Relaxed surfaces of CuTaW3S8 (P63/mmc)

Miller indices refer to the conventional cell with roughly a = 6.5 Å, c = 12.7 Å. A slab's termination, or an adsorbate's site, needn't be the most stable one. Unless it was free, the lattice is the bulk crystal's, which may come from another functional.

A (0001) slab (4 Cu, 32 S, 4 Ta and 12 W atoms), relaxed in r2SCAN:
52
Lattice="6.463 0 0 0 11.1942 0 0 0 27.505" pbc="T T F"
Cu 0 11.183 7.95
S 1.678 0.974 9.024
S 4.785 0.974 9.024
S 3.231 3.725 9.049
S 1.603 6.527 9.048
S 4.86 6.527 9.048
S 0 9.239 9.021
S 3.231 9.314 9.038
S 0 3.741 9.051
W 1.602 2.815 10.6
W 4.861 2.815 10.6
W 0 5.587 10.603
Ta 3.231 5.595 10.612
W 1.637 8.393 10.594
W 4.825 8.393 10.594
Ta 0 11.19 10.623
W 3.231 11.158 10.59
S 0 3.733 12.142
S 3.231 9.322 12.138
S 1.655 0.948 12.159
S 4.808 0.948 12.159
S 3.231 3.682 12.178
S 1.575 6.555 12.176
S 4.888 6.555 12.176
S 0 9.281 12.158
Cu 3.231 5.605 13.72
Cu 0 11.187 13.785
S 0 1.915 15.327
S 1.577 4.649 15.346
S 4.886 4.649 15.346
S 3.231 7.51 15.347
S 1.656 10.236 15.329
S 4.807 10.236 15.329
S 3.231 1.864 15.363
S 0 7.47 15.367
Ta 0 0.002 16.893
W 3.231 0.01 16.902
W 1.63 2.782 16.905
W 4.833 2.782 16.905
W 0 5.634 16.915
Ta 3.231 5.601 16.881
W 1.594 8.398 16.911
W 4.869 8.398 16.911
S 0 1.872 18.455
S 3.231 1.856 18.454
S 1.554 4.623 18.481
S 4.909 4.623 18.481
S 0 7.478 18.467
S 3.231 7.552 18.484
S 1.629 10.265 18.457
S 4.834 10.265 18.457
Cu 3.231 5.608 19.555

A (10-12) slab (6 Cu, 48 S, 6 Ta and 18 W atoms), relaxed in r2SCAN:
78
Lattice="6.463 0 0 0 16.8581 0 0 0 27.455" pbc="T T F"
S 1.639 4.279 7.094
S 4.824 4.279 7.094
S 0 0.325 7.71
S 3.231 0.391 7.744
Ta 0 2.678 7.811
W 3.231 2.702 7.878
Cu 0 5.543 8.123
S 1.629 10.702 8.64
S 4.834 10.702 8.64
S 3.231 7.152 9.346
S 0 7.389 9.316
W 1.61 0.748 9.542
W 4.853 0.748 9.542
S 1.587 15.184 9.7
S 4.876 15.184 9.7
W 1.799 8.954 9.931
W 4.664 8.954 9.931
S 0 2.54 10.109
S 3.231 2.493 10.114
Cu 3.231 11.393 10.196
S 0 9.573 11.417
S 1.62 5.277 11.509
S 4.843 5.277 11.509
W 0 15.594 11.495
Ta 3.231 15.601 11.462
S 3.231 9.516 11.708
S 3.231 13.147 11.728
S 0 13.195 11.75
S 1.58 0.513 11.944
S 4.883 0.513 11.944
W 3.231 7.047 11.852
Ta 0 7.062 11.855
S 3.231 3.461 13.536
W 1.598 13.666 13.501
W 4.865 13.666 13.501
S 0 3.435 13.562
S 1.644 7.555 13.608
S 4.819 7.555 13.608
Cu 3.231 0.996 13.728
Cu 0 9.425 13.728
S 1.644 11.295 13.847
S 4.819 11.295 13.847
S 0 15.415 13.893
S 3.231 15.389 13.919
W 1.598 5.184 13.954
W 4.865 5.184 13.954
S 1.58 1.479 15.511
S 4.883 1.479 15.511
Ta 0 11.788 15.6
W 3.231 11.802 15.603
S 0 5.655 15.705
S 3.231 5.703 15.727
S 3.231 9.334 15.747
S 1.62 13.572 15.946
S 4.843 13.572 15.946
Ta 3.231 3.249 15.993
W 0 3.256 15.96
S 0 9.277 16.038
Cu 3.231 7.457 17.259
S 0 16.31 17.346
S 3.231 16.357 17.341
W 1.799 9.896 17.524
W 4.664 9.896 17.524
S 1.587 3.666 17.755
S 4.876 3.666 17.755
W 1.61 1.243 17.913
W 4.853 1.243 17.913
S 0 11.461 18.139
S 3.231 11.697 18.109
S 1.629 8.148 18.815
S 4.834 8.148 18.815
Cu 0 13.307 19.332
W 3.231 16.147 19.577
Ta 0 16.172 19.644
S 3.231 1.601 19.711
S 0 1.667 19.745
S 1.639 14.571 20.361
S 4.824 14.571 20.361

A (10-11) slab (6 Cu, 48 S, 6 Ta and 18 W atoms), relaxed in r2SCAN with the first 33 atoms held:
78
Lattice="6.463 0 0 3.2315 13.7918 0 0 0 30.2464" pbc="T T F"
S 1.581 4.553 11.75
S 4.882 4.553 11.75
S 4.882 11.087 12.565
S 8.044 11.087 12.565
Cu 3.231 9.249 12.792
S 4.882 7.411 13.019
S 8.044 7.411 13.019
S 1.651 0.153 13.834
S 4.812 0.153 13.834
W 1.633 5.229 14.08
W 4.83 5.229 14.08
Ta 3.231 12.129 14.071
W 6.463 12.121 14.09
S 3.231 3.441 14.296
S 6.463 3.442 14.252
S 6.463 9.958 15.149
S 3.231 9.926 15.178
Cu 6.463 1.217 15.35
S 6.463 6.3 15.521
S 3.231 6.268 15.551
S 3.231 12.784 16.447
S 6.463 12.785 16.404
W 3.231 4.106 16.61
Ta 6.463 4.097 16.629
W 4.865 10.997 16.619
W 8.061 10.997 16.619
S 1.651 2.282 16.865
S 4.812 2.282 16.865
S 4.812 8.815 17.681
S 8.114 8.815 17.681
Cu 6.463 6.977 17.908
S 1.651 5.139 18.134
S 4.812 5.139 18.134
S 4.598 8.866 7.313
S 4.932 0.759 7.377
S 4.907 12.87 7.543
S 7.742 9.418 7.674
Cu 5.773 10.695 7.912
S 1.554 2.126 8.377
Ta 3.181 0.418 8.921
W 6.526 0.275 8.952
S 3.154 6.074 9.018
S 6.411 5.89 9.07
W 4.93 7.752 9.153
W 7.848 7.804 9.166
S 3.256 12.034 10.085
S 6.495 12.094 10.069
Cu 2.16 2.986 10.314
S 3.178 8.721 10.501
S 6.394 8.718 10.721
S 6.489 1.202 11.14
S 3.266 1.21 11.24
Ta 3.236 6.387 11.516
W 6.443 6.4 11.507
W 4.855 13.208 11.505
W 8.136 13.214 11.471
S 4.862 11.674 18.928
S 8.066 11.673 18.928
W 1.609 2.927 19.192
W 4.849 2.936 19.17
W 3.233 9.897 19.184
Ta 6.464 9.865 19.194
S 3.236 1.071 19.284
S 6.452 1.097 19.265
S 3.235 7.719 20.198
S 6.466 7.736 20.572
S 6.456 3.879 20.78
S 3.23 3.958 20.764
W 6.294 1.667 21.44
S 3.233 10.812 21.412
Ta 3.431 1.719 21.494
W 4.617 8.925 21.674
W 8.316 8.923 21.675
S 6.469 10.553 21.663
Cu 6.443 12.703 22.147
S 1.595 0.461 22.513
S 4.868 0.415 22.876
S 3.236 8.221 23.43

A (0001) slab (2 Cu, 16 S, 2 Ta and 6 W atoms), relaxed in r2SCAN with the first 13 atoms held:
26
Lattice="6.463 0 0 -3.2315 5.5971 0 0 0 25.9171" pbc="T T F"
S 0 1.906 10.577
S 3.231 1.866 10.56
S -1.581 4.644 10.577
S 1.581 4.644 10.577
Cu 0 0 12.165
S 1.651 0.953 13.752
S 4.812 0.953 13.752
S 0 3.731 13.769
S 3.231 3.691 13.752
Ta 0 0 15.316
W -1.598 2.809 15.316
W 1.598 2.809 15.316
W 0 5.577 15.316
S 0 1.89 7.467
S 3.231 1.866 7.474
S -1.594 4.652 7.467
S 1.594 4.652 7.467
Ta 0 0 9.01
W 3.231 0.013 9.021
W 1.627 2.792 9.021
W 4.836 2.792 9.021
S 1.674 0.967 16.897
S 4.789 0.967 16.897
S 0 3.731 16.874
S 3.231 3.664 16.897
Cu 0 0 18.006

A (10-13) slab (8 Cu, 64 S, 8 Ta and 24 W atoms), relaxed in r2SCAN with the first 33 atoms held:
104
Lattice="6.463 0 0 3.2315 20.996 0 0 0 28.2153" pbc="T T F"
S 1.651 5.852 11.793
S 4.812 5.852 11.793
S 4.882 15.636 12.328
S 8.044 15.636 12.328
Cu 6.463 7.567 12.49
S 4.812 20.495 12.652
S 8.114 20.495 12.652
S 1.651 9.283 13.188
S 4.812 9.283 13.188
Ta 3.231 1.199 13.33
W 6.463 1.216 13.318
W 4.865 11.705 13.324
W 8.061 11.705 13.324
S 6.463 3.62 13.447
S 3.231 3.662 13.436
S 3.231 13.35 14.045
S 6.463 13.372 14.007
Cu 3.231 15.827 14.17
S 3.231 18.305 14.296
S 6.463 18.283 14.334
S 3.231 7.039 14.894
S 6.463 6.996 14.904
W 3.231 9.443 15.023
Ta 6.463 9.459 15.01
W 4.865 19.949 15.017
W 8.061 19.949 15.017
S 1.581 1.376 15.153
S 4.882 1.376 15.153
S 4.812 11.16 15.689
S 8.114 11.16 15.689
Cu 3.231 3.091 15.851
S 4.882 16.018 16.012
S 8.044 16.018 16.012
S 3.231 6.478 7.595
S 6.463 6.745 7.581
Cu 6.463 4.503 7.748
S 1.624 10.084 7.826
S 4.839 10.084 7.826
S 6.463 16.102 8.127
S 3.231 16.166 8.171
S 4.827 20.124 8.157
S 8.099 20.124 8.157
W 1.796 8.067 8.63
W 4.667 8.067 8.63
Ta 6.463 18.417 8.582
W 3.231 18.435 8.658
S 1.649 4.048 9.246
S 4.813 4.048 9.246
Cu 3.231 0.211 9.379
Cu 3.231 10.342 9.501
S 4.873 13.818 9.808
S 8.053 13.818 9.808
W 3.231 5.738 9.97
Ta 6.463 5.782 10.02
W 4.853 16.239 9.999
W 8.073 16.239 9.999
S 6.463 8.29 10.244
S 3.231 8.164 10.49
S 3.231 17.877 10.832
S 6.463 17.925 10.833
S 3.231 1.768 10.937
S 6.463 1.757 10.958
S 3.231 11.524 11.493
S 6.463 11.54 11.52
W 1.591 3.436 11.632
W 4.872 3.436 11.632
W 6.463 13.941 11.648
Ta 3.231 13.965 11.624
S 1.593 4.836 16.453
S 4.87 4.836 16.453
W 1.636 7.227 16.689
W 4.827 7.227 16.689
Ta 3.231 17.692 16.717
W 6.463 17.714 16.693
S 3.231 20.134 16.847
S 6.463 20.115 16.822
S 3.231 8.896 17.381
S 6.463 8.889 17.406
S 6.463 13.73 17.495
S 3.231 13.775 17.503
S 6.463 2.513 17.797
S 3.231 2.378 18.039
Ta 3.231 4.916 18.289
W 6.463 4.939 18.272
W 4.851 15.413 18.339
W 8.075 15.413 18.339
S 4.873 17.835 18.533
S 8.053 17.835 18.533
Cu 6.463 0.329 18.832
S 1.613 6.586 19.039
S 4.85 6.586 19.039
Cu 6.463 10.421 18.991
W 1.448 2.605 19.647
W 5.015 2.605 19.647
W 3.231 13.225 19.68
Ta 6.463 13.23 19.739
S 4.821 11.536 20.178
S 8.105 11.536 20.178
S 3.231 15.491 20.171
S 6.463 15.542 20.21
S 1.61 0.595 20.478
S 4.853 0.595 20.478
S 3.231 3.961 20.63
S 6.463 4.201 20.66

A (10-11) slab (6 Cu, 48 S, 6 Ta and 18 W atoms), relaxed in r2SCAN with the first 30 atoms held:
78
Lattice="6.463 0 0 3.2315 13.7918 0 0 0 29.4307" pbc="T T F"
S 1.581 4.553 11.75
S 4.882 4.553 11.75
S 4.882 11.087 12.565
S 8.044 11.087 12.565
Cu 3.231 9.249 12.792
S 4.882 7.411 13.019
S 8.044 7.411 13.019
S 1.651 0.153 13.834
S 4.812 0.153 13.834
W 1.633 5.229 14.08
W 4.83 5.229 14.08
Ta 3.231 12.129 14.071
W 6.463 12.121 14.09
S 3.231 3.441 14.296
S 6.463 3.442 14.252
S 6.463 9.958 15.149
S 3.231 9.926 15.178
Cu 6.463 1.217 15.35
S 6.463 6.3 15.521
S 3.231 6.268 15.551
S 3.231 12.784 16.447
S 6.463 12.785 16.404
W 3.231 4.106 16.61
Ta 6.463 4.097 16.629
W 4.865 10.997 16.619
W 8.061 10.997 16.619
S 1.651 2.282 16.865
S 4.812 2.282 16.865
S 4.812 8.815 17.681
S 8.114 8.815 17.681
S 4.838 13.149 7.446
S 8.047 13.142 7.447
S 4.945 9.414 7.668
S 7.994 9.404 7.661
Cu 6.474 11.214 7.82
S 1.572 2.244 8.494
S 4.854 2.246 8.52
W 6.444 0.435 8.944
Ta 3.215 0.483 8.888
S 6.464 5.951 9.038
S 3.232 6.137 8.996
W 4.999 7.841 9.186
W 7.929 7.839 9.187
Cu 3.132 3.146 10.002
S 3.222 12.128 10.055
S 6.455 12.133 10.106
S 3.232 8.731 10.546
S 6.464 8.752 10.742
S 6.456 1.23 11.204
S 3.223 1.201 11.284
Ta 3.232 6.386 11.518
W 6.463 6.407 11.498
W 4.806 13.233 11.501
W 8.107 13.232 11.5
S 1.638 5.121 18.176
S 4.828 5.128 18.163
Cu 6.479 7.083 18.258
S 4.839 11.714 18.93
S 8.079 11.719 18.926
W 1.625 2.914 19.215
W 4.862 2.913 19.178
W 3.22 9.918 19.216
Ta 6.459 9.912 19.153
S 3.232 1.056 19.307
S 6.481 1.091 19.275
S 6.448 7.745 20.57
S 3.281 3.945 20.772
S 6.463 3.881 20.766
S 3.192 7.998 20.798
Ta 3.455 1.707 21.515
W 6.397 1.671 21.463
W 5.043 9.41 21.452
W 7.815 9.442 21.463
S 3.214 11.002 21.483
S 4.973 0.082 22.37
Cu 6.138 12.91 22.678
S 6.377 10.685 22.94
S 1.665 1.052 23.024

A (10-11) slab (6 Cu, 48 S, 6 Ta and 18 W atoms), relaxed in r2SCAN with the first 30 atoms held:
78
Lattice="6.463 0 0 3.2315 13.7918 0 0 0 29.4307" pbc="T T F"
S 1.581 4.553 11.75
S 4.882 4.553 11.75
S 4.882 11.087 12.565
S 8.044 11.087 12.565
Cu 3.231 9.249 12.792
S 4.882 7.411 13.019
S 8.044 7.411 13.019
S 1.651 0.153 13.834
S 4.812 0.153 13.834
W 1.633 5.229 14.08
W 4.83 5.229 14.08
Ta 3.231 12.129 14.071
W 6.463 12.121 14.09
S 3.231 3.441 14.296
S 6.463 3.442 14.252
S 6.463 9.958 15.149
S 3.231 9.926 15.178
Cu 6.463 1.217 15.35
S 6.463 6.3 15.521
S 3.231 6.268 15.551
S 3.231 12.784 16.447
S 6.463 12.785 16.404
W 3.231 4.106 16.61
Ta 6.463 4.097 16.629
W 4.865 10.997 16.619
W 8.061 10.997 16.619
S 1.651 2.282 16.865
S 4.812 2.282 16.865
S 4.812 8.815 17.681
S 8.114 8.815 17.681
S 4.856 13.104 7.438
S 8.069 13.104 7.437
S 7.991 9.373 7.648
S 4.939 9.377 7.65
Cu 6.467 11.184 7.814
S 1.586 2.216 8.468
S 4.878 2.215 8.467
W 6.463 0.413 8.923
Ta 3.231 0.458 8.862
S 6.463 5.936 9.045
S 3.232 6.12 9.001
W 4.999 7.823 9.185
W 7.928 7.823 9.184
Cu 3.233 3.095 9.911
S 3.231 12.119 10.056
S 6.463 12.123 10.104
S 3.232 8.723 10.54
S 6.464 8.745 10.735
S 6.463 1.223 11.182
S 3.232 1.197 11.261
Ta 3.231 6.383 11.519
W 6.463 6.403 11.503
W 4.815 13.23 11.496
W 8.111 13.23 11.496
S 1.638 5.12 18.177
S 4.828 5.127 18.164
Cu 6.488 7.075 18.271
S 4.839 11.715 18.929
S 8.079 11.719 18.924
W 1.626 2.913 19.215
W 4.863 2.911 19.178
W 3.22 9.918 19.218
Ta 6.46 9.912 19.151
S 3.233 1.054 19.308
S 6.482 1.089 19.276
S 6.447 7.748 20.568
S 3.282 3.942 20.773
S 6.464 3.878 20.767
S 3.19 7.997 20.805
Ta 3.456 1.705 21.516
W 6.397 1.669 21.463
W 5.04 9.41 21.45
W 7.815 9.444 21.463
S 3.211 11.005 21.477
S 4.973 0.089 22.393
Cu 6.133 12.912 22.683
S 6.374 10.687 22.936
S 1.666 1.053 23.026

A (20-21) slab (8 Cu, 64 S, 8 Ta and 24 W atoms), relaxed in r2SCAN with the first 31 atoms held:
104
Lattice="6.463 0 0 3.2315 25.8238 0 0 0 25.7366" pbc="T T F"
W 1.633 2.472 10.855
W 4.83 2.472 10.855
W 3.231 15.377 10.885
Ta 6.463 15.382 10.865
Cu 6.463 18.458 11.548
W 1.598 8.62 12.241
W 4.865 8.62 12.241
W 3.231 21.539 12.211
Ta 6.463 21.534 12.231
S 1.581 0.544 12.328
S 4.882 0.544 12.328
S 6.463 13.442 12.387
S 3.231 13.468 12.351
S 3.231 6.903 12.764
S 6.463 6.911 12.807
S 4.812 19.802 12.823
S 8.114 19.802 12.823
Cu 6.463 24.611 12.914
S 1.581 3.596 13.006
S 4.882 3.596 13.006
S 3.231 16.487 13.022
S 6.463 16.495 13.065
S 3.231 9.955 13.441
S 6.463 9.93 13.477
S 4.812 22.854 13.5
S 8.114 22.854 13.5
Ta 3.231 1.863 13.597
W 6.463 1.859 13.617
W 4.83 14.777 13.587
W 8.096 14.777 13.587
Cu 3.231 4.94 14.28
S 4.789 2.789 6.773
S 3.234 15.476 6.753
S 1.672 4.576 7.128
S 6.464 17.195 7.148
S 3.278 9.852 7.576
S 6.458 10.723 7.63
S 8.096 23.41 7.748
S 4.848 23.404 7.751
Ta 6.587 3.15 8.311
W 4.884 15.971 8.309
W 8.046 15.97 8.306
W 3.148 3.195 8.365
Cu 3.246 24.689 8.839
Cu 1.735 5.581 9.13
Cu 6.46 12.363 9.083
S 6.49 1.107 9.504
S 3.213 1.194 9.541
Ta 6.327 9.464 9.523
S 4.849 14.013 9.535
S 8.077 14.014 9.536
W 3.345 9.32 9.62
W 4.686 22.406 9.684
W 8.25 22.408 9.681
S 6.468 20.716 9.82
S 1.597 7.67 9.905
S 3.235 20.535 9.933
S 4.87 7.546 9.99
S 4.782 17.183 10.271
S 8.143 17.178 10.271
S 3.239 4.263 10.406
S 6.444 4.262 10.36
S 1.627 10.6 10.786
S 6.469 23.619 10.775
S 4.819 10.695 10.884
S 3.236 23.706 11.005
Ta 3.228 8.017 14.937
W 6.465 8.047 14.957
S 8.049 12.727 14.974
S 4.867 12.776 15.02
W 4.84 20.887 14.959
W 8.083 20.928 14.957
S 3.231 25.65 15.048
S 6.464 25.745 15.218
S 3.182 19.071 15.426
S 6.493 19.121 15.407
S 1.546 6.238 15.561
S 4.915 6.249 15.561
S 6.463 3.08 15.788
S 8.102 15.83 15.846
S 3.231 2.924 15.896
S 4.826 15.781 15.906
W 1.442 1.266 16.234
W 5.021 1.266 16.235
W 6.519 14.102 16.205
S 1.634 9.41 16.29
S 4.829 9.407 16.285
Ta 3.164 13.946 16.294
S 3.255 22.215 16.292
S 6.443 22.181 16.253
Cu 3.235 11.072 16.733
Cu 4.94 17.887 16.684
W 1.742 7.442 17.502
W 4.727 7.445 17.506
Ta 3.102 20.207 17.482
W 6.546 20.215 17.454
S 3.221 12.705 18.198
S 1.594 0.786 18.292
S 4.869 0.784 18.292
S 6.486 13.584 18.251
S 4.883 18.976 18.645
S 3.232 6.165 18.706
S 6.466 7.869 19.002
S 7.987 20.736 19.163

A (10-10) slab (4 Cu, 32 S, 4 Ta and 12 W atoms), relaxed in r2SCAN with the first 22 atoms held:
52
Lattice="6.463 0 0 0 12.605 0 0 0 26.1345" pbc="T T F"
Cu 3.231 0 11.181
W 0 3.151 11.202
Ta 3.231 3.151 11.181
Cu 3.231 6.302 11.181
W 0 9.454 11.161
Ta 3.231 9.454 11.181
S 1.581 7.89 12.134
S 4.882 7.89 12.134
S 1.581 11.017 12.134
S 4.882 11.017 12.134
S 0 1.605 13.047
S 0 4.698 13.047
S 3.231 1.588 13.087
S 3.231 4.715 13.087
W 1.598 3.151 13.97
W 4.865 3.151 13.97
W 1.633 9.454 13.99
W 4.83 9.454 13.99
S 0 7.89 14.873
S 3.231 7.907 14.913
S 0 11.017 14.873
S 3.231 11 14.913
S 3.231 4.076 7.088
S 0 2.372 7.22
S 3.231 8.006 7.375
W 1.728 3.159 8.568
W 4.735 3.159 8.568
W 1.851 9.245 8.79
W 4.612 9.245 8.79
S 0 10.79 9.017
S 3.231 11.097 9.209
S 0 7.752 9.334
S 1.589 1.531 10.208
S 4.874 1.531 10.208
S 1.564 4.774 10.199
S 4.899 4.774 10.199
S 1.663 4.856 15.759
S 4.8 4.856 15.759
S 1.559 1.68 15.994
S 4.904 1.68 15.994
W 3.231 3.248 16.651
W 3.231 9.459 16.738
Cu 0 12.37 16.705
Ta 0 3.472 16.776
Ta 0 9.43 16.814
Cu 0 6.312 17.817
S 1.633 11.007 17.757
S 4.83 11.007 17.757
S 1.637 7.964 17.853
S 4.826 7.964 17.853
S 3.231 3.401 18.756
S 0 4.359 18.853

A (11-22) slab (8 Cu, 64 S, 8 Ta and 24 W atoms), relaxed in r2SCAN with the first 30 atoms held:
104
Lattice="11.1942 0 0 0 14.1653 0 0 0 26.4022" pbc="T T F"
Ta 5.597 1.33 11.763
W 11.174 1.33 11.763
Ta 0 8.412 11.763
W 5.617 8.412 11.763
S 3.691 2.721 12.477
S 9.329 2.706 12.469
S 4.644 6.3 12.457
S 10.241 6.268 12.519
S 1.906 9.804 12.477
S 7.463 9.788 12.469
S 0.953 13.383 12.457
S 6.55 13.351 12.519
W 2.809 0.585 13.217
W 8.406 0.601 13.185
Cu 5.597 4.134 13.201
W 2.788 7.667 13.217
W 8.385 7.683 13.185
Cu 0 11.217 13.201
S 0.953 2 13.883
S 6.55 1.968 13.945
S 7.503 5.547 13.926
S 1.866 5.562 13.933
S 4.644 9.082 13.883
S 10.241 9.05 13.945
S 3.731 12.645 13.933
S 9.288 12.629 13.926
W 0.02 6.938 14.639
Ta 5.597 6.938 14.639
Ta 0 14.021 14.639
W 5.577 14.021 14.639
S 0.818 3.053 6.586
S 4.813 10.371 6.662
S 6.332 3.635 7.189
S 10.446 11.335 7.476
W 2.664 3.252 7.874
W 2.959 10.525 7.948
S 1.887 8.486 8.142
Cu 9.892 13.322 8.092
S 3.73 1.239 8.178
S 9.375 1.277 8.16
S 7.421 8.566 8.209
Ta 0.144 2.658 8.876
W 5.397 2.785 8.9
Ta 5.522 9.919 8.932
W 0.251 10.031 8.944
S 9.427 4.077 9.339
S 6.563 0.739 9.524
S 10.226 7.944 9.455
S 7.379 11.367 9.489
S 3.681 4.286 9.649
S 4.677 7.753 9.625
S 0.947 0.547 9.663
S 1.95 11.445 9.788
W 2.813 1.97 10.346
W 8.467 2.024 10.325
Cu 10.349 5.825 10.289
W 2.788 9.119 10.34
W 8.293 9.171 10.308
Cu 5.776 12.497 10.572
S 6.583 3.493 10.905
S 10.217 10.598 10.949
S 0.974 3.42 11.015
S 7.474 7.048 11.045
S 1.872 7.003 11.057
S 4.613 10.523 11.127
S 3.743 14.041 11.086
S 9.326 14.097 11.069
S 3.729 1.253 15.333
S 9.34 1.31 15.317
S 10.21 4.828 15.275
S 7.469 8.347 15.345
S 1.877 8.302 15.357
S 6.572 11.931 15.387
S 4.62 4.753 15.453
S 0.986 11.857 15.497
Cu 0.179 2.854 15.83
W 2.696 6.18 16.094
W 8.385 6.231 16.062
Cu 4.752 9.525 16.113
W 2.87 13.326 16.077
W 8.41 13.381 16.056
S 7.548 3.905 16.614
S 6.544 0.638 16.739
S 10.275 7.597 16.777
S 9.278 11.065 16.753
S 0.966 0.446 16.878
S 1.782 3.983 16.914
S 4.628 7.407 16.947
S 3.829 11.273 17.063
W 5.848 5.32 17.458
Ta 11.119 5.432 17.47
W 10.994 12.565 17.503
Ta 5.741 12.692 17.526
S 1.824 6.785 18.193
S 3.778 14.074 18.243
S 9.327 14.111 18.224
Cu 4.295 2.029 18.31
S 7.484 6.864 18.261
W 8.556 4.825 18.454
W 8.261 12.098 18.528
S 4.849 4.015 18.926
S 0.735 11.716 19.214
S 10.41 4.979 19.74
S 6.415 12.297 19.816

A (21-31) slab (10 Cu, 80 S, 10 Ta and 30 W atoms), relaxed in r2SCAN with the first 49 atoms held:
130
Lattice="14.1653 0 0 6.7933 15.4287 0 0 0 25.3645" pbc="T T F"
S 5.38 11.384 10.742
S 9.082 3.619 10.787
S 13.184 9.728 11.12
S 2.721 1.962 11.165
Ta 12.546 7.348 11.216
W 5.464 7.356 11.197
W 15.951 15.044 11.22
W 8.868 15.052 11.201
S 4.794 5.027 11.335
S 15.304 12.727 11.308
S 8.959 11.02 11.623
S 12.645 3.334 11.656
Cu 15.35 8.688 11.738
S 18.056 14.042 11.82
S 7.576 6.356 11.853
S 11.742 12.349 12.14
S 15.397 4.649 12.167
W 7.667 2.325 12.274
W 14.75 2.332 12.255
W 11.072 10.021 12.278
Ta 18.155 10.028 12.259
S 13.815 15.414 12.311
S 17.516 7.649 12.356
S 11.155 5.992 12.733
S 7.453 13.757 12.688
S 9.804 1.315 12.828
Cu 6.793 11.368 12.781
S 6.134 8.978 12.873
S 10.236 15.087 13.206
W 6.209 4.975 13.306
W 13.291 4.982 13.287
S 13.937 7.322 13.251
Ta 9.597 12.708 13.302
W 16.68 12.715 13.283
S 5.562 2.658 13.394
S 16.01 10.386 13.421
S 13.383 0.95 13.709
S 9.696 8.694 13.742
Cu 12.402 14.047 13.824
S 8.314 3.973 13.906
S 18.793 11.716 13.939
S 2 2.28 14.227
W 11.801 7.691 14.342
S 12.448 10.009 14.254
Ta 15.206 15.387 14.346
S 4.072 5.345 14.397
W 4.718 7.684 14.361
S 14.568 13.008 14.442
W 8.123 15.38 14.364
S 12.402 9.055 6.867
S 9.217 1.544 7.037
S 5.356 8.959 7.009
S 0.94 0.476 7.258
S 4.523 1.262 7.286
S 16.242 12.566 7.984
S 5.427 4.762 8.125
W 2.903 0.182 8.343
W 5.981 7.121 8.349
W 12.948 7.486 8.345
Ta 16.676 14.984 8.271
Cu 3.738 3.054 8.385
S 13.209 2.929 8.503
S 8.138 6.025 8.459
S 9.717 10.669 8.564
S 18.844 13.951 8.563
Cu 12.686 0.697 8.918
S 16.003 4.285 8.854
S 12.375 11.909 8.872
W 8.529 1.841 9.221
Ta 1.189 1.962 9.233
W 4.833 9.463 9.234
W 11.819 9.507 9.213
Cu 14.453 12.281 9.206
S 8.45 13.539 9.316
S 14.494 15.055 9.286
S 11.859 5.701 9.426
S 3.901 7.3 9.386
S 6.954 8.672 9.847
S 14.674 7.039 9.882
S 10.6 1.074 9.977
Ta 6.903 4.689 10.142
S 16.834 10.113 10.098
W 10.359 12.305 10.133
W 17.424 12.493 10.131
S 11.064 14.67 10.086
S 6.348 2.31 10.194
W 14.009 4.598 10.184
Cu 9.34 6.352 10.304
S 10.369 8.343 10.63
S 14.072 0.565 10.75
S 6.876 6.735 14.832
S 11.899 3.655 14.858
S 17.39 14.376 14.918
S 8.219 11.306 14.967
Cu 11.352 1.144 15.168
W 6.956 2.725 15.378
S 14.628 4.972 15.383
W 10.386 10.227 15.432
Ta 14.046 2.582 15.451
W 17.377 10.444 15.469
S 10.948 12.631 15.475
S 10.387 6.218 15.598
S 16.769 7.993 15.604
S 6.281 0.271 15.673
S 6.549 13.936 15.653
S 5.393 9.345 16.089
S 9.085 1.608 16.184
W 8.72 13.332 16.221
S 2.881 0.026 16.279
Cu 2.893 2.885 16.281
S 13.286 7.7 16.257
W 15.942 13.183 16.331
Ta 5.462 5.523 16.378
W 12.462 5.482 16.367
S 15.337 10.782 16.538
Cu 8.326 6.579 16.621
S 4.989 3.111 16.667
S 12.679 1.149 17.011
S 18.068 12.087 17.003
W 0.674 0.117 17.064
S 7.619 4.461 17.055
S 8.911 8.719 17.063
W 4.223 7.727 17.196
W 14.798 15.208 17.212
Ta 11.108 7.765 17.282
S 11.582 10.165 17.436
S 1.188 2.43 17.573
S 11.805 5.793 18.549
S 4.725 6.092 18.654
S 15.313 13.603 18.667
